Relaxed structures: CdSe/MgSe0.25Te0.75 on ZnTe(001)

Each layer is strained to the substrate's lattice, and an alloy is one quasirandom cell.

Bulk MgSe0.25Te0.75, strained in its (001) plane (16 Mg, 4 Se and 12 Te atoms), relaxed in r2SCAN+rVV10:
32
Lattice="8.6083 0 0 0 8.6083 0 0 0 13.2297" pbc="T T T"
Mg 0.004 4.175 0.726
Mg 4.302 4.185 0.742
Mg 0.114 0.116 0.856
Mg 4.191 0.119 0.85
Te 6.464 0.032 2.438
Se 2.146 0.078 2.447
Te 6.469 4.222 2.44
Te 2.142 4.267 2.45
Mg 2.137 6.593 3.957
Mg 2.069 2.064 4.116
Mg 6.462 6.43 4.072
Mg 6.595 2.124 4.225
Te 4.268 6.46 5.74
Se 0.052 2.131 5.75
Te 4.301 2.149 5.751
Te 0.028 6.462 5.757
Mg 0.001 4.174 7.34
Mg 8.607 0.115 7.359
Mg 4.305 0.003 7.462
Mg 4.303 4.303 7.474
Te 2.123 0.091 9.123
Te 6.485 0.064 9.131
Te 2.113 4.257 9.126
Te 6.492 4.229 9.152
Mg 2.126 6.483 10.721
Mg 6.481 6.47 10.759
Mg 2.125 2.178 10.947
Mg 6.431 2.124 10.992
Se 0.001 2.109 12.433
Se 4.263 2.121 12.434
Te 4.288 6.485 12.437
Te 0.019 6.485 12.467

A superlattice of the two layers (24 Cd, 24 Mg, 30 Se and 18 Te atoms), relaxed in r2SCAN:
96
Lattice="8.6083 0 0 0 8.6083 0 0 0 38.2575" pbc="T T T"
Cd 0.031 4.238 0.644
Cd 0.005 0.057 0.686
Cd 4.282 4.309 0.744
Cd 4.307 8.599 0.782
Se 6.489 4.292 2.227
Se 2.127 0.009 2.287
Se 6.488 0.011 2.278
Se 2.126 4.291 2.279
Cd 2.151 2.151 3.841
Cd 6.463 2.168 3.818
Cd 6.483 6.44 3.791
Cd 2.133 6.453 3.814
Se 4.314 6.453 5.333
Se 4.313 2.154 5.368
Se 8.605 2.154 5.38
Se 8.605 6.453 5.378
Cd 0 0 6.92
Cd 0.001 4.304 6.923
Cd 4.306 4.315 6.904
Cd 4.307 8.596 6.899
Se 2.159 4.305 8.461
Se 6.452 4.305 8.46
Se 2.159 8.607 8.462
Se 6.452 8.607 8.461
Cd 2.153 2.154 10.011
Cd 6.456 2.153 10.005
Cd 2.152 6.454 10.01
Cd 6.456 6.455 10.004
Se 4.308 2.16 11.558
Se 8.605 2.161 11.559
Se 4.308 6.448 11.553
Se 8.605 6.449 11.554
Cd 4.323 4.306 13.113
Cd 8.588 4.308 13.118
Cd 4.308 8.607 13.085
Cd 8.604 8.607 13.09
Se 2.155 4.312 14.637
Se 2.155 8.599 14.621
Se 6.453 8.601 14.639
Se 6.453 4.312 14.697
Cd 2.154 2.146 16.153
Cd 6.452 2.123 16.207
Cd 2.165 6.46 16.18
Cd 6.44 6.487 16.232
Se 0.022 2.12 17.732
Se 4.28 2.121 17.743
Se 0.021 6.488 17.742
Se 4.28 6.491 17.788
Mg 0.009 4.304 19.086
Mg 4.293 4.288 19.123
Mg 0.108 0.001 19.204
Mg 4.191 0.023 19.245
Se 2.13 0.027 20.806
Te 6.473 0.021 20.803
Te 2.134 4.284 20.818
Te 6.472 4.275 20.796
Mg 2.142 6.576 22.349
Mg 2.04 2.041 22.432
Mg 6.577 2.148 22.543
Mg 6.457 6.45 22.463
Se 0.034 2.135 24.073
Te 4.279 2.141 24.059
Te 0.029 6.464 24.129
Te 4.268 6.463 24.116
Mg 0.002 0.133 25.69
Mg 0.017 4.162 25.675
Mg 4.306 0.025 25.8
Mg 4.297 4.274 25.791
Te 2.124 0.075 27.453
Te 6.489 0.07 27.454
Te 2.124 4.231 27.459
Te 6.491 4.224 27.458
Mg 2.144 6.46 29.039
Mg 6.471 6.462 29.054
Mg 2.151 2.149 29.273
Mg 6.456 2.131 29.294
Se 0.015 2.123 30.738
Se 4.289 2.123 30.737
Te 0.013 6.486 30.761
Te 4.296 6.488 30.757
Mg 0.006 4.184 32.259
Mg 4.3 4.177 32.272
Mg 0.105 0.125 32.366
Mg 4.195 0.136 32.383
Se 2.139 0.078 33.956
Te 6.466 0.065 33.965
Te 2.144 4.244 33.98
Te 6.466 4.232 33.97
Mg 2.154 6.585 35.445
Mg 2.041 2.04 35.648
Mg 6.446 6.454 35.573
Mg 6.587 2.144 35.769
Te 0.033 6.472 37.214
Te 4.263 6.472 37.23
Se 0.044 2.129 37.268
Te 4.281 2.133 37.263
